Relaxed crystal structures

YSc2Ge (I4/mcm), relaxed in r2SCAN:
{"group": "I4/mcm", "cell": {"a": 6.115, "c": 10.006}, "sites": [["Y", "4a", 0, 0, 0.25], ["Sc", "8h", 0.1871, 0.6871, 0], ["Ge", "4b", 0, 0.5, 0.25]]}

YSc2Ge (Cmcm), relaxed in r2SCAN:
{"group": "Cmcm", "cell": {"a": 4.252, "b": 20.698, "c": 4.305}, "sites": [["Y", "4c", 0, 0.3048, 0.25], ["Sc", "4c", 0, 0.9332, 0.25], ["Sc", "4c", 0, 0.5601, 0.25], ["Ge", "4c", 0, 0.158, 0.25]]}

YSc2Ge (P42/n), relaxed in r2SCAN:
{"group": "P4_2/n", "origin": 2, "cell": {"a": 11.481, "c": 5.777}, "sites": [["Sc", "8g", 0.1644, 0.6424, 0.7263], ["Sc", "8g", 0.1135, 0.2759, 0.5281], ["Y", "8g", 0.0771, 0.537, 0.2375], ["Ge", "8g", 0.0514, 0.2873, 0.0276]]}

YSc2Ge (P42/n), relaxed in r2SCAN:
{"group": "P4_2/n", "origin": 2, "cell": {"a": 11.417, "c": 5.869}, "sites": [["Sc", "8g", 0.1664, 0.636, 0.7043], ["Y", "8g", 0.1049, 0.2947, 0.5332], ["Sc", "8g", 0.0861, 0.5368, 0.2135], ["Ge", "8g", 0.0401, 0.301, 0.0434]]}

YSc2Ge (Pnma), relaxed in r2SCAN:
{"group": "Pnma", "cell": {"a": 7.56, "b": 8.583, "c": 5.944}, "sites": [["Y", "4c", 0.0287, 0.25, 0.8806], ["Sc", "8d", 0.1789, 0.0567, 0.3637], ["Ge", "4c", 0.8837, 0.25, 0.4104]]}

YSc2Ge (Pnma), no spin, relaxed in r2SCAN:
{"group": "Pnma", "cell": {"a": 7.509, "b": 8.64, "c": 5.962}, "sites": [["Y", "4c", 0.0266, 0.25, 0.8796], ["Sc", "8d", 0.1777, 0.0565, 0.3588], ["Ge", "4c", 0.8828, 0.25, 0.412]]}

YSc2Ge (P4/mmm), relaxed in r2SCAN:
{"group": "P4/mmm", "cell": {"a": 4.277, "c": 103.227}, "sites": [["Sc", "1a", 0, 0, 0], ["Sc", "1c", 0.5, 0.5, 0], ["Sc", "4i", 0, 0.5, 0.0249], ["Sc", "2g", 0, 0, 0.0499], ["Sc", "2h", 0.5, 0.5, 0.0496], ["Sc", "4i", 0, 0.5, 0.0745], ["Sc", "2g", 0, 0, 0.0989], ["Sc", "2h", 0.5, 0.5, 0.1], ["Sc", "4i", 0, 0.5, 0.1249], ["Sc", "4i", 0, 0.5, 0.2001], ["Sc", "4i", 0, 0.5, 0.2751], ["Sc", "4i", 0, 0.5, 0.35], ["Sc", "4i", 0, 0.5, 0.425], ["Sc", "2e", 0, 0.5, 0.5], ["Ge", "2g", 0, 0, 0.1441], ["Y", "2h", 0.5, 0.5, 0.1516], ["Y", "2g", 0, 0, 0.1735], ["Ge", "2h", 0.5, 0.5, 0.181], ["Ge", "2h", 0.5, 0.5, 0.2191], ["Y", "2g", 0, 0, 0.2267], ["Y", "2h", 0.5, 0.5, 0.2485], ["Ge", "2g", 0, 0, 0.256], ["Ge", "2g", 0, 0, 0.2941], ["Y", "2h", 0.5, 0.5, 0.3017], ["Y", "2g", 0, 0, 0.3234], ["Ge", "2h", 0.5, 0.5, 0.331], ["Ge", "2h", 0.5, 0.5, 0.3691], ["Y", "2g", 0, 0, 0.3766], ["Y", "2h", 0.5, 0.5, 0.3984], ["Ge", "2g", 0, 0, 0.406], ["Ge", "2g", 0, 0, 0.4441], ["Y", "2h", 0.5, 0.5, 0.4516], ["Y", "2g", 0, 0, 0.4734], ["Ge", "2h", 0.5, 0.5, 0.4809]]}

YSc2Ge (P21/c), relaxed in r2SCAN:
{"group": "P2_1/c", "cell": {"a": 52.264, "b": 6.016, "c": 6.026, "beta": 91.27}, "sites": [["Sc", "4e", 0.0199, 0.3359, 0.8334], ["Sc", "4e", 0.032, 0.8252, 0.9523], ["Sc", "4e", 0.0722, 0.4243, 0.1573], ["Sc", "4e", 0.0827, 0.9311, 0.1746], ["Sc", "4e", 0.1265, 0.2496, 0.4252], ["Sc", "4e", 0.132, 0.75, 0.4318], ["Sc", "4e", 0.2775, 0.25, 0.457], ["Sc", "4e", 0.2775, 0.75, 0.4572], ["Sc", "4e", 0.4258, 0.25, 0.4857], ["Sc", "4e", 0.4258, 0.75, 0.4857], ["Ge", "4e", 0.1668, 0.0055, 0.686], ["Y", "4e", 0.1818, 0.0078, 0.1888], ["Y", "4e", 0.2248, -0.0009, 0.697], ["Ge", "4e", 0.2397, 0, 0.1998], ["Ge", "4e", 0.3152, 0, 0.2144], ["Y", "4e", 0.3301, -0.0001, 0.7173], ["Y", "4e", 0.3732, 0, 0.2256], ["Ge", "4e", 0.3881, 0, 0.7284], ["Ge", "4e", 0.4636, 0, 0.743], ["Y", "4e", 0.4785, 0, 0.2458]]}

YSc2Ge (Cmcm), relaxed in r2SCAN:
{"group": "Cmcm", "cell": {"a": 4.007, "b": 11.361, "c": 8.497}, "sites": [["Y", "4c", 0, 0.4398, 0.25], ["Sc", "8f", 0, 0.144, 0.0578], ["Ge", "4c", 0, 0.7405, 0.25]]}

YSc2Ge (P21/m), relaxed in r2SCAN:
{"group": "P2_1/m", "cell": {"a": 6.454, "b": 3.996, "c": 7.694, "beta": 100.37}, "sites": [["Y", "2e", 0.2767, 0.25, 0.0648], ["Sc", "2e", 0.9015, 0.25, 0.6253], ["Sc", "2e", 0.4014, 0.25, 0.6347], ["Ge", "2e", 0.8221, 0.25, 0.224]]}

YSc2Ge (P21/m), relaxed in r2SCAN:
{"group": "P2_1/m", "cell": {"a": 52.354, "b": 6.106, "c": 5.948, "beta": 91.28}, "sites": [["Sc", "2e", 0.0255, 0.25, 0.153], ["Sc", "2e", 0.0257, 0.75, 0.1602], ["Sc", "4f", 0.0254, 0.001, 0.6582], ["Sc", "2e", 0.0781, 0.25, 0.8639], ["Sc", "2e", 0.0758, 0.75, 0.863], ["Sc", "4f", 0.0761, -0.0002, 0.3703], ["Sc", "2e", 0.1251, 0.25, 0.1949], ["Sc", "2e", 0.1243, 0.75, 0.1608], ["Sc", "4f", 0.1296, -0.0044, 0.6744], ["Sc", "4f", 0.278, 0, 0.2063], ["Sc", "4f", 0.2778, 0.0001, 0.7063], ["Sc", "4f", 0.426, 0, 0.2354], ["Sc", "4f", 0.426, 0, 0.7354], ["Ge", "2e", 0.1696, 0.25, 0.4595], ["Ge", "2e", 0.1693, 0.75, 0.909], ["Y", "2e", 0.1818, 0.75, 0.4149], ["Y", "2e", 0.1818, 0.25, 0.9556], ["Y", "2e", 0.2256, 0.25, 0.4466], ["Y", "2e", 0.2256, 0.75, 0.9451], ["Ge", "2e", 0.24, 0.75, 0.45], ["Ge", "2e", 0.24, 0.25, 0.9477], ["Ge", "2e", 0.3156, 0.75, 0.4638], ["Ge", "2e", 0.3156, 0.25, 0.9637], ["Y", "2e", 0.3305, 0.25, 0.4671], ["Y", "2e", 0.3305, 0.75, 0.9663], ["Y", "2e", 0.3734, 0.75, 0.475], ["Y", "2e", 0.3734, 0.25, 0.9752], ["Ge", "2e", 0.3883, 0.25, 0.478], ["Ge", "2e", 0.3883, 0.75, 0.978], ["Ge", "2e", 0.4636, 0.25, 0.4929], ["Ge", "2e", 0.4636, 0.75, 0.9928], ["Y", "2e", 0.4785, 0.75, 0.4958], ["Y", "2e", 0.4785, 0.25, 0.9958]]}

YSc2Ge (Pnma), relaxed in r2SCAN:
{"group": "Pnma", "cell": {"a": 7.613, "b": 4.162, "c": 36.014}, "sites": [["Y", "4c", 0.0321, 0.25, 0.0417], ["Y", "4c", 0.0358, 0.25, 0.4189], ["Y", "4c", 0.3477, 0.25, 0.2304], ["Sc", "4c", 0.0576, 0.25, 0.655], ["Sc", "4c", 0.1288, 0.25, 0.8926], ["Sc", "4c", 0.1356, 0.25, 0.5142], ["Sc", "4c", 0.1429, 0.25, 0.1401], ["Sc", "4c", 0.2395, 0.25, 0.3296], ["Sc", "4c", 0.4894, 0.25, 0.7036], ["Ge", "4c", 0.2597, 0.25, 0.9677], ["Ge", "4c", 0.2655, 0.25, 0.5876], ["Ge", "4c", 0.3532, 0.25, 0.7773]]}
